Relaxed surfaces of SnSi23 (Pm-3n)

Miller indices refer to the conventional cell with roughly a = 10.2 Å. A slab's termination, or an adsorbate's site, needn't be the most stable one. Unless it was free, the lattice is the bulk crystal's, which may come from another functional.

A (111) slab (92 Si and 4 Sn atoms), relaxed in RPBE with the first 51 atoms held:
96
Lattice="14.5688 0 0 7.2844 12.6169 0 0 0 26.7594" pbc="T T F"
Si 7.284 4.206 10.114
Sn 0 0 10.406
Si 14.569 8.411 10.698
Si 6.431 2.108 10.851
Si 9.528 4.516 10.851
Si 5.894 5.994 10.851
Si 2.667 1.54 11.494
Si 11.902 1.54 11.494
Si 15.422 3.083 11.541
Si 7.284 9.538 11.494
Si 9.528 10.336 11.541
Si 18.756 11.814 11.541
Si 16.39 5.257 11.893
Si 10.927 8.411 11.893
Si 16.39 11.565 11.893
Si 8.138 1.122 12.245
Si 4.188 5.008 12.245
Si 9.528 6.486 12.245
Si 4.618 2.666 12.291
Si 9.951 2.666 12.291
Si 7.284 7.285 12.291
Si 13.715 2.098 12.934
Si 20.463 10.829 12.934
Si 9.528 12.307 12.934
Si 14.569 8.411 13.088
Sn 7.284 4.206 13.38
Si 0 0 13.672
Si 15.422 6.313 13.825
Si 12.325 8.721 13.825
Si 15.959 10.199 13.825
Si 7.284 1.127 14.468
Si 5.041 1.925 14.515
Si 10.381 3.403 14.515
Si 4.618 5.745 14.468
Si 9.951 5.745 14.468
Si 6.431 7.289 14.515
Si 3.642 0 14.867
Si 12.748 3.154 14.867
Si 5.463 9.463 14.867
Si 13.715 5.328 15.218
Si 17.666 9.214 15.218
Si 12.325 10.692 15.218
Si 11.902 6.872 15.265
Si 17.235 6.872 15.265
Si 14.569 11.49 15.265
Si 8.675 2.418 15.908
Si 5.041 3.896 15.908
Si 8.138 6.304 15.908
Si 0 0 16.062
Sn 14.569 8.411 16.354
Si 7.284 4.206 16.646
Si 0 0 7.376
Si 14.651 5.452 8.324
Si 11.965 9.819 8.324
Si 17.09 9.962 8.324
Si 12.518 0.366 8.366
Si 1.343 1.593 8.366
Si 7.992 10.658 8.366
Si 5.59 0.967 8.942
Si 10.937 4.357 8.942
Si 5.327 7.293 8.942
Si 12.58 5.923 9.234
Si 17.718 7.934 9.234
Si 13.408 11.377 9.234
Si 3.264 0.689 9.345
Si 12.34 2.482 9.345
Si 14.591 3.301 9.298
Si 6.249 9.446 9.345
Si 10.132 10.947 9.298
Si 18.983 10.986 9.298
Si 15.91 6.607 9.973
Si 12.335 8.152 9.973
Si 15.461 10.475 9.973
Si 2.236 0.259 16.759
Si 13.227 1.807 16.759
Si 6.39 10.551 16.759
Si 16.772 5.909 17.409
Si 11.3 7.754 17.409
Si 15.634 11.571 17.409
Si 11.426 0.481 17.481
Si 1.988 2.481 17.481
Si 14.501 5.125 17.503
Si 8.439 9.654 17.481
Si 17.449 9.996 17.503
Si 11.756 10.113 17.503
Si 9.27 1.103 17.794
Si 3.605 4.038 17.794
Si 8.979 7.476 17.794
Si 13.213 6.853 18.417
Si 16.596 8.016 18.417
Si 13.897 10.365 18.417
Si 14.48 2.887 18.479
Si 19.397 11.097 18.479
Si 9.829 11.25 18.479
Sn 0 0 19.373
Si 14.569 8.411 19.446

A (111) slab (92 Si and 4 Sn atoms), relaxed in RPBE with the first 72 atoms held:
96
Lattice="14.5688 0 0 7.2844 12.6169 0 0 0 26.7594" pbc="T T F"
Sn 0 0 6.137
Si 14.569 8.411 6.064
Si 14.48 2.887 7.03
Si 19.397 11.097 7.03
Si 9.829 11.25 7.03
Si 13.213 6.853 7.092
Si 16.596 8.016 7.092
Si 13.897 10.365 7.092
Si 9.27 1.103 7.716
Si 3.605 4.038 7.716
Si 8.979 7.476 7.716
Si 11.426 0.481 8.028
Si 1.988 2.481 8.028
Si 14.501 5.125 8.006
Si 8.439 9.654 8.028
Si 17.449 9.996 8.006
Si 11.756 10.113 8.006
Si 16.772 5.909 8.1
Si 11.3 7.754 8.1
Si 15.634 11.571 8.1
Si 2.236 0.259 8.75
Si 13.227 1.807 8.75
Si 6.39 10.551 8.75
Si 7.284 4.206 8.864
Sn 14.569 8.411 9.156
Si 0 0 9.448
Si 8.675 2.418 9.601
Si 5.041 3.896 9.601
Si 8.138 6.304 9.601
Si 11.902 6.872 10.244
Si 17.235 6.872 10.244
Si 14.569 11.49 10.244
Si 13.715 5.328 10.291
Si 17.666 9.214 10.291
Si 12.325 10.692 10.291
Si 3.642 0 10.643
Si 12.748 3.154 10.643
Si 5.463 9.463 10.643
Si 7.284 1.127 11.041
Si 5.041 1.925 10.995
Si 10.381 3.403 10.995
Si 4.618 5.745 11.041
Si 9.951 5.745 11.041
Si 6.431 7.289 10.995
Si 15.422 6.313 11.684
Si 12.325 8.721 11.684
Si 15.959 10.199 11.684
Si 0 0 11.838
Sn 7.284 4.206 12.13
Si 14.569 8.411 12.422
Si 13.715 2.098 12.575
Si 20.463 10.829 12.575
Si 9.528 12.307 12.575
Si 4.618 2.666 13.218
Si 9.951 2.666 13.218
Si 7.284 7.285 13.218
Si 8.138 1.122 13.265
Si 4.188 5.008 13.265
Si 9.528 6.486 13.265
Si 16.39 5.257 13.617
Si 10.927 8.411 13.617
Si 16.39 11.565 13.617
Si 2.667 1.54 14.015
Si 11.902 1.54 14.015
Si 15.422 3.083 13.968
Si 7.284 9.538 14.015
Si 9.528 10.336 13.968
Si 18.756 11.814 13.968
Si 6.431 2.108 14.658
Si 9.528 4.516 14.658
Si 5.894 5.994 14.658
Si 14.569 8.411 14.812
Si 7.284 4.206 14.975
Sn 0 0 15.544
Si 15.919 6.612 15.531
Si 12.335 8.141 15.531
Si 15.451 10.481 15.531
Si 3.22 0.711 16.196
Si 12.343 2.433 16.196
Si 14.603 3.242 16.238
Si 6.29 9.473 16.196
Si 10.075 10.966 16.238
Si 19.028 11.026 16.238
Si 12.529 5.911 16.27
Si 17.754 7.895 16.27
Si 13.423 11.428 16.27
Si 5.565 1.007 16.588
Si 10.914 4.317 16.588
Si 5.373 7.294 16.588
Si 14.615 5.43 17.108
Si 11.964 9.862 17.108
Si 17.128 9.942 17.108
Si 12.471 0.374 17.344
Si 1.373 1.63 17.344
Si 8.009 10.613 17.344
Si 0 0 18.312

A (111) slab with N added as an adsorbate (1 N, 92 Si and 4 Sn atoms), relaxed in RPBE with the first 71 atoms held:
97
Lattice="14.5688 0 0 7.2844 12.6169 0 0 0 26.7594" pbc="T T F"
Si 0 0 6.126
Si 12.518 0.366 7.116
Si 1.343 1.593 7.116
Si 14.651 5.452 7.074
Si 11.965 9.819 7.074
Si 17.09 9.962 7.074
Si 7.992 10.658 7.116
Si 5.59 0.967 7.692
Si 10.937 4.357 7.692
Si 5.327 7.293 7.692
Si 14.591 3.301 8.048
Si 12.58 5.923 7.984
Si 17.718 7.934 7.984
Si 10.132 10.947 8.048
Si 18.983 10.986 8.048
Si 13.408 11.377 7.984
Si 3.264 0.689 8.095
Si 12.34 2.482 8.095
Si 6.249 9.446 8.095
Si 15.91 6.607 8.723
Si 12.335 8.152 8.723
Si 15.461 10.475 8.723
Si 7.284 4.206 8.864
Sn 0 0 9.156
Si 14.569 8.411 9.448
Si 6.431 2.108 9.601
Si 9.528 4.516 9.601
Si 5.894 5.994 9.601
Si 2.667 1.54 10.244
Si 11.902 1.54 10.244
Si 7.284 9.538 10.244
Si 15.422 3.083 10.291
Si 9.528 10.336 10.291
Si 18.756 11.814 10.291
Si 16.39 5.257 10.643
Si 10.927 8.411 10.643
Si 16.39 11.565 10.643
Si 8.138 1.122 10.995
Si 4.618 2.666 11.041
Si 9.951 2.666 11.041
Si 4.188 5.008 10.995
Si 9.528 6.486 10.995
Si 7.284 7.285 11.041
Si 13.715 2.098 11.684
Si 20.463 10.829 11.684
Si 9.528 12.307 11.684
Si 14.569 8.411 11.838
Sn 7.284 4.206 12.13
Si 0 0 12.422
Si 15.422 6.313 12.575
Si 12.325 8.721 12.575
Si 15.959 10.199 12.575
Si 7.284 1.127 13.218
Si 4.618 5.745 13.218
Si 9.951 5.745 13.218
Si 5.041 1.925 13.265
Si 10.381 3.403 13.265
Si 6.431 7.289 13.265
Si 3.642 0 13.617
Si 12.748 3.154 13.617
Si 5.463 9.463 13.617
Si 13.715 5.328 13.968
Si 11.902 6.872 14.015
Si 17.235 6.872 14.015
Si 17.666 9.214 13.968
Si 12.325 10.692 13.968
Si 14.569 11.49 14.015
Si 8.675 2.418 14.658
Si 5.041 3.896 14.658
Si 8.138 6.304 14.658
Si 0 0 14.812
Si 7.287 4.206 14.982
Si 2.257 0.217 15.484
Si 13.08 1.712 15.453
Si 6.357 10.565 15.528
Sn 14.568 8.396 15.579
Si 14.544 5.27 16.248
Si 16.815 6.003 16.215
Si 11.364 7.738 16.196
Si 15.599 11.581 16.191
Si 11.281 0.448 16.289
Si 8.378 9.624 16.274
Si 17.436 10.014 16.267
Si 11.805 10.098 16.292
Si 2.242 2.31 16.512
Si 9.018 7.478 16.523
Si 9.147 1.164 16.648
Si 3.687 4.114 16.618
Si 14.512 2.957 16.791
Si 19.349 11.095 17.219
Si 9.845 11.217 17.177
Si 13.16 6.788 17.432
Si 16.674 8.056 17.367
Si 13.888 10.42 17.358
N 15.607 2.031 17.831
Si 14.582 8.419 18.354
Sn 0.723 0.093 18.745

A (111) slab with N added as an adsorbate (1 N, 92 Si and 4 Sn atoms), relaxed in RPBE with the first 71 atoms held:
97
Lattice="14.5688 0 0 7.2844 12.6169 0 0 0 26.7594" pbc="T T F"
Si 0 0 6.126
Si 12.518 0.366 7.116
Si 1.343 1.593 7.116
Si 14.651 5.452 7.074
Si 11.965 9.819 7.074
Si 17.09 9.962 7.074
Si 7.992 10.658 7.116
Si 5.59 0.967 7.692
Si 10.937 4.357 7.692
Si 5.327 7.293 7.692
Si 14.591 3.301 8.048
Si 12.58 5.923 7.984
Si 17.718 7.934 7.984
Si 10.132 10.947 8.048
Si 18.983 10.986 8.048
Si 13.408 11.377 7.984
Si 3.264 0.689 8.095
Si 12.34 2.482 8.095
Si 6.249 9.446 8.095
Si 15.91 6.607 8.723
Si 12.335 8.152 8.723
Si 15.461 10.475 8.723
Si 7.284 4.206 8.864
Sn 0 0 9.156
Si 14.569 8.411 9.448
Si 6.431 2.108 9.601
Si 9.528 4.516 9.601
Si 5.894 5.994 9.601
Si 2.667 1.54 10.244
Si 11.902 1.54 10.244
Si 7.284 9.538 10.244
Si 15.422 3.083 10.291
Si 9.528 10.336 10.291
Si 18.756 11.814 10.291
Si 16.39 5.257 10.643
Si 10.927 8.411 10.643
Si 16.39 11.565 10.643
Si 8.138 1.122 10.995
Si 4.618 2.666 11.041
Si 9.951 2.666 11.041
Si 4.188 5.008 10.995
Si 9.528 6.486 10.995
Si 7.284 7.285 11.041
Si 13.715 2.098 11.684
Si 20.463 10.829 11.684
Si 9.528 12.307 11.684
Si 14.569 8.411 11.838
Sn 7.284 4.206 12.13
Si 0 0 12.422
Si 15.422 6.313 12.575
Si 12.325 8.721 12.575
Si 15.959 10.199 12.575
Si 7.284 1.127 13.218
Si 4.618 5.745 13.218
Si 9.951 5.745 13.218
Si 5.041 1.925 13.265
Si 10.381 3.403 13.265
Si 6.431 7.289 13.265
Si 3.642 0 13.617
Si 12.748 3.154 13.617
Si 5.463 9.463 13.617
Si 13.715 5.328 13.968
Si 11.902 6.872 14.015
Si 17.235 6.872 14.015
Si 17.666 9.214 13.968
Si 12.325 10.692 13.968
Si 14.569 11.49 14.015
Si 8.675 2.418 14.658
Si 5.041 3.896 14.658
Si 8.138 6.304 14.658
Si 0 0 14.812
Si 7.281 4.203 14.953
Si 2.236 0.785 15.246
Si 13.21 1.808 15.492
Si 6.521 10.479 15.542
Sn 14.459 8.435 15.588
Si 11.38 0.505 16.164
Si 1.967 2.832 16.236
Si 16.724 6.014 16.219
Si 11.298 7.608 16.197
Si 11.532 9.985 16.177
Si 15.49 11.539 16.229
Si 14.449 5.174 16.32
Si 8.518 9.283 16.282
Si 17.371 10.004 16.314
Si 9.221 1.065 16.533
Si 3.698 4.225 16.642
Si 9.007 7.123 16.725
N 9.782 10.465 16.655
Si 8.913 11.989 16.921
Si 19.422 11.124 17.119
Si 14.418 2.892 17.218
Si 13.624 10.45 17.323
Si 13.141 6.804 17.423
Si 16.534 8.081 17.385
Si 14.441 8.499 18.375
Sn 14.062 0.131 18.659

A (111) slab (92 Si and 4 Sn atoms), relaxed in RPBE with the first 71 atoms held:
96
Lattice="14.5688 0 0 7.2844 12.6169 0 0 0 26.7594" pbc="T T F"
Si 0 0 6.126
Si 12.518 0.366 7.116
Si 1.343 1.593 7.116
Si 14.651 5.452 7.074
Si 11.965 9.819 7.074
Si 17.09 9.962 7.074
Si 7.992 10.658 7.116
Si 5.59 0.967 7.692
Si 10.937 4.357 7.692
Si 5.327 7.293 7.692
Si 14.591 3.301 8.048
Si 12.58 5.923 7.984
Si 17.718 7.934 7.984
Si 10.132 10.947 8.048
Si 18.983 10.986 8.048
Si 13.408 11.377 7.984
Si 3.264 0.689 8.095
Si 12.34 2.482 8.095
Si 6.249 9.446 8.095
Si 15.91 6.607 8.723
Si 12.335 8.152 8.723
Si 15.461 10.475 8.723
Si 7.284 4.206 8.864
Sn 0 0 9.156
Si 14.569 8.411 9.448
Si 6.431 2.108 9.601
Si 9.528 4.516 9.601
Si 5.894 5.994 9.601
Si 2.667 1.54 10.244
Si 11.902 1.54 10.244
Si 7.284 9.538 10.244
Si 15.422 3.083 10.291
Si 9.528 10.336 10.291
Si 18.756 11.814 10.291
Si 16.39 5.257 10.643
Si 10.927 8.411 10.643
Si 16.39 11.565 10.643
Si 8.138 1.122 10.995
Si 4.618 2.666 11.041
Si 9.951 2.666 11.041
Si 4.188 5.008 10.995
Si 9.528 6.486 10.995
Si 7.284 7.285 11.041
Si 13.715 2.098 11.684
Si 20.463 10.829 11.684
Si 9.528 12.307 11.684
Si 14.569 8.411 11.838
Sn 7.284 4.206 12.13
Si 0 0 12.422
Si 15.422 6.313 12.575
Si 12.325 8.721 12.575
Si 15.959 10.199 12.575
Si 7.284 1.127 13.218
Si 4.618 5.745 13.218
Si 9.951 5.745 13.218
Si 5.041 1.925 13.265
Si 10.381 3.403 13.265
Si 6.431 7.289 13.265
Si 3.642 0 13.617
Si 12.748 3.154 13.617
Si 5.463 9.463 13.617
Si 13.715 5.328 13.968
Si 11.902 6.872 14.015
Si 17.235 6.872 14.015
Si 17.666 9.214 13.968
Si 12.325 10.692 13.968
Si 14.569 11.49 14.015
Si 8.675 2.418 14.658
Si 5.041 3.896 14.658
Si 8.138 6.304 14.658
Si 0 0 14.812
Si 7.284 4.206 14.977
Si 2.236 0.264 15.495
Si 13.221 1.805 15.496
Si 6.397 10.547 15.494
Sn 14.569 8.41 15.567
Si 11.391 0.519 16.216
Si 2.037 2.492 16.216
Si 16.771 5.949 16.195
Si 11.337 7.738 16.194
Si 8.427 9.608 16.215
Si 15.603 11.55 16.193
Si 14.492 5.154 16.294
Si 17.432 9.974 16.294
Si 11.785 10.11 16.296
Si 9.229 1.108 16.569
Si 3.628 4.07 16.569
Si 8.998 7.441 16.566
Si 14.514 2.869 17.176
Si 19.398 11.137 17.172
Si 9.794 11.231 17.18
Si 13.175 6.803 17.368
Si 16.659 8.01 17.362
Si 13.875 10.422 17.362
Sn 14.569 0.003 18.251
Si 14.57 8.412 18.352

A (111) slab with Si3Sn20 beyond the crystal's formula (72 Si and 23 Sn atoms), relaxed in r2SCAN:
95
Lattice="14.4264 0 0 7.2132 12.4937 0 0 0 25.4799" pbc="T T F"
Sn 15.425 6.292 6.787
Sn 12.163 8.483 6.787
Sn 15.691 10.212 6.787
Sn 0 0 7.137
Sn 7.741 0.941 7.192
Sn 4.157 5.319 7.192
Sn 9.741 6.234 7.192
Si 13.079 2.754 8.112
Si 19.929 9.95 8.112
Si 10.272 12.284 8.112
Sn 5.069 1.429 8.2
Sn 10.654 3.675 8.2
Sn 5.917 7.389 8.2
Si 13.799 5.021 8.611
Si 17.605 9.44 8.611
Si 11.875 10.527 8.611
Si 11.98 6.574 8.78
Si 17.169 7.088 8.78
Si 14.13 11.325 8.78
Sn 14.426 8.329 8.977
Si 8.631 2.394 9.324
Si 4.971 3.822 9.324
Si 8.038 6.277 9.324
Si 0 0 9.797
Si 7.213 4.165 9.999
Si 2.282 0.304 10.308
Si 13.023 1.824 10.308
Si 6.335 10.366 10.308
Si 14.504 5.294 10.863
Si 16.71 6.14 10.912
Si 11.389 7.446 10.912
Si 11.76 9.78 10.863
Si 17.016 9.913 10.863
Si 15.181 11.401 10.912
Si 8.97 1.044 11.249
Si 3.632 4.203 11.249
Si 9.037 7.246 11.249
Si 11.31 0.794 11.597
Si 2.245 2.302 11.597
Si 8.084 9.398 11.597
Si 14.439 3.11 11.696
Si 9.9 10.928 11.696
Si 18.94 10.95 11.696
Si 13.093 6.549 12.307
Si 16.635 8.064 12.307
Si 13.552 10.374 12.307
Si 7.213 4.165 12.376
Sn 0 0 12.74
Si 14.426 8.329 13.104
Si 8.088 2.12 13.173
Si 5.005 4.43 13.173
Si 8.547 5.944 13.173
Si 2.699 1.544 13.784
Si 11.74 1.566 13.784
Si 7.2 9.384 13.784
Si 13.556 3.096 13.883
Si 19.394 10.192 13.883
Si 10.329 11.7 13.883
Si 12.603 5.247 14.231
Si 18.007 8.291 14.231
Si 12.669 11.449 14.231
Si 6.459 1.093 14.568
Si 4.624 2.58 14.617
Si 9.88 2.714 14.617
Si 10.251 5.047 14.568
Si 4.93 6.354 14.568
Si 7.136 7.199 14.617
Si 15.305 2.128 15.172
Si 8.617 10.669 15.172
Si 19.358 12.19 15.172
Si 14.426 8.329 15.481
Si 0 0 15.683
Si 13.602 6.216 16.156
Si 16.668 8.672 16.156
Si 13.009 10.099 16.156
Sn 7.213 4.165 16.503
Si 7.51 1.169 16.7
Si 4.47 5.406 16.7
Si 9.66 5.919 16.7
Si 9.765 1.967 16.869
Si 4.034 3.053 16.869
Si 7.84 7.473 16.869
Sn 15.723 5.105 17.28
Sn 10.986 8.818 17.28
Sn 16.571 11.064 17.28
Si 11.368 0.21 17.368
Si 1.711 2.544 17.368
Si 8.561 9.74 17.368
Sn 0 0 18.342
Sn 11.898 6.26 18.288
Sn 17.482 7.174 18.288
Sn 13.898 11.553 18.288
Sn 5.948 2.282 18.693
Sn 9.476 4.011 18.693
Sn 6.215 6.201 18.693

A (111) slab with Si3Sn18 beyond the crystal's formula (72 Si and 21 Sn atoms), relaxed in r2SCAN:
93
Lattice="14.4264 0 0 7.2132 12.4937 0 0 0 25.1829" pbc="T T F"
Sn 8.046 2.117 6.635
Sn 5.023 4.467 6.635
Sn 8.57 5.91 6.635
Sn 11.3 1.199 7.019
Sn 2.602 2.108 7.019
Sn 7.738 9.186 7.019
Si 12.672 5.597 7.958
Si 17.669 8.176 7.958
Si 12.938 11.214 7.958
Sn 13.144 3.133 8.167
Sn 19.567 9.817 8.167
Sn 10.568 12.037 8.167
Si 6.501 0.904 8.528
Si 10.393 5.178 8.528
Si 4.746 6.412 8.528
Si 4.834 2.585 8.645
Si 9.771 2.894 8.645
Si 7.035 7.015 8.645
Sn 7.213 4.165 8.944
Si 15.347 2.08 9.153
Si 8.555 10.656 9.153
Si 19.378 12.251 9.153
Si 0 0 9.831
Si 14.426 8.329 9.997
Si 13.542 6.161 10.084
Si 16.747 8.647 10.084
Si 12.991 10.179 10.084
Si 7.249 1.126 10.764
Si 9.444 1.953 10.801
Si 4.183 3.338 10.801
Si 4.564 5.653 10.764
Si 9.827 5.714 10.764
Si 8.013 7.202 10.801
Si 10.823 0.039 11.092
Si 1.836 3.101 11.092
Si 8.981 9.353 11.092
Si 15.298 5.261 11.437
Si 11.334 9.108 11.437
Si 16.648 10.618 11.437
Si 11.76 6.769 11.528
Si 17.11 6.8 11.528
Si 14.409 11.418 11.528
Si 0 0 12.199
Si 5.86 2.396 12.195
Si 9.422 3.876 12.195
Si 6.358 6.221 12.195
Sn 14.426 8.329 12.591
Si 12.218 0.288 12.988
Si 1.354 1.769 12.988
Si 7.213 4.165 12.984
Si 8.068 10.437 12.988
Si 14.444 5.24 13.655
Si 12.205 6.041 13.746
Si 17.519 7.55 13.746
Si 11.742 9.859 13.655
Si 17.093 9.889 13.655
Si 13.555 11.397 13.746
Si 5.377 1.064 14.091
Si 10.817 4.125 14.091
Si 5.446 7.305 14.091
Si 3.03 0.827 14.382
Si 12.195 2.211 14.382
Si 14.391 3.038 14.419
Si 6.414 9.456 14.382
Si 19.026 10.944 14.419
Si 9.862 11.005 14.419
Si 15.862 6.479 15.099
Si 12.106 8.011 15.099
Si 15.311 10.497 15.099
Si 14.426 8.329 15.186
Si 7.213 4.165 15.352
Si 6.293 2.084 16.03
Si 9.475 4.407 16.03
Si 5.872 6.002 16.03
Sn 0 0 16.239
Si 11.869 1.271 16.538
Si 2.379 1.58 16.538
Si 7.392 9.643 16.538
Si 15.139 3.261 16.655
Si 9.681 10.246 16.655
Si 18.46 11.48 16.655
Sn 8.495 1.031 17.016
Sn 3.859 4.621 17.016
Sn 9.286 6.841 17.016
Si 15.915 5.444 17.225
Si 11.184 8.482 17.225
Si 16.181 11.061 17.225
Sn 4.612 2.056 18.164
Sn 10.34 2.966 18.164
Sn 6.688 7.472 18.164
Sn 13.593 2.048 18.547
Sn 20.283 10.748 18.547
Sn 9.403 12.191 18.547

A (111) slab with Sn beyond the crystal's formula (92 Si and 5 Sn atoms), relaxed in r2SCAN:
97
Lattice="14.4264 0 0 7.2132 12.4937 0 0 0 26.6383" pbc="T T F"
Si 0 0 6.998
Sn 14.426 8.329 7.048
Si 12.356 0.405 7.998
Si 1.386 1.59 7.998
Si 7.898 10.498 7.998
Si 14.523 5.697 8.494
Si 12.099 9.562 8.494
Si 16.658 9.729 8.494
Si 5.583 0.885 8.901
Si 10.868 4.393 8.901
Si 5.188 7.216 8.901
Si 14.539 3.322 8.998
Si 10.033 10.735 8.998
Si 18.707 10.93 8.998
Si 3.239 0.624 9.119
Si 12.267 2.493 9.119
Si 6.134 9.377 9.119
Si 12.42 5.909 9.41
Si 17.526 7.801 9.41
Si 13.334 11.277 9.41
Sn 0 0 9.717
Si 15.756 6.573 10.276
Si 12.24 8.056 10.276
Si 15.283 10.359 10.276
Si 7.213 4.165 10.658
Si 6.396 1.966 10.816
Si 9.526 4.556 10.816
Si 5.718 5.972 10.816
Si 14.426 8.329 11.023
Si 2.689 1.517 11.261
Si 11.768 1.57 11.261
Si 15.311 3.083 11.278
Si 7.182 9.407 11.261
Si 9.441 10.186 11.278
Si 18.527 11.719 11.278
Si 16.17 5.131 12.072
Si 10.785 8.418 12.072
Si 16.324 11.438 12.072
Si 8.105 1.094 12.245
Si 4.56 2.597 12.182
Si 9.897 2.651 12.182
Si 4.108 4.927 12.245
Si 9.426 6.473 12.245
Si 7.182 7.246 12.182
Si 13.605 2.114 12.631
Si 20.22 10.725 12.631
Si 9.455 12.148 12.631
Si 0 0 13.303
Sn 7.213 4.165 13.319
Si 14.426 8.329 13.335
Si 15.248 6.215 14.008
Si 12.185 8.675 14.008
Si 15.846 10.097 14.008
Si 5 1.857 14.393
Si 10.318 3.402 14.393
Si 6.321 7.235 14.393
Si 7.244 1.083 14.457
Si 4.529 5.679 14.457
Si 9.866 5.732 14.457
Si 12.683 3.198 14.566
Si 19.742 9.385 14.566
Si 10.854 12.404 14.566
Si 13.541 5.246 15.36
Si 11.737 6.812 15.378
Si 17.085 6.759 15.378
Si 17.539 9.104 15.36
Si 12.199 10.637 15.36
Si 14.457 11.416 15.378
Si 0 0 15.616
Si 8.708 2.358 15.822
Si 4.901 3.774 15.822
Si 8.031 6.363 15.822
Si 7.213 4.165 15.981
Si 2.186 0.273 16.363
Si 13.097 1.756 16.363
Si 6.357 10.464 16.363
Sn 14.426 8.329 16.921
Si 11.327 0.528 17.228
Si 2.007 2.42 17.228
Si 8.306 9.546 17.228
Si 16.586 5.836 17.519
Si 11.188 7.705 17.519
Si 15.506 11.446 17.519
Si 14.314 5.007 17.641
Si 17.359 9.892 17.641
Si 11.606 10.088 17.641
Si 9.238 1.113 17.737
Si 3.558 3.936 17.737
Si 8.843 7.444 17.737
Si 14.33 2.632 18.144
Si 19.408 11.094 18.144
Si 9.541 11.261 18.144
Si 13.04 6.739 18.64
Si 16.497 7.924 18.64
Si 13.742 10.325 18.64
Sn 0 0 19.59
Si 14.426 8.329 19.641
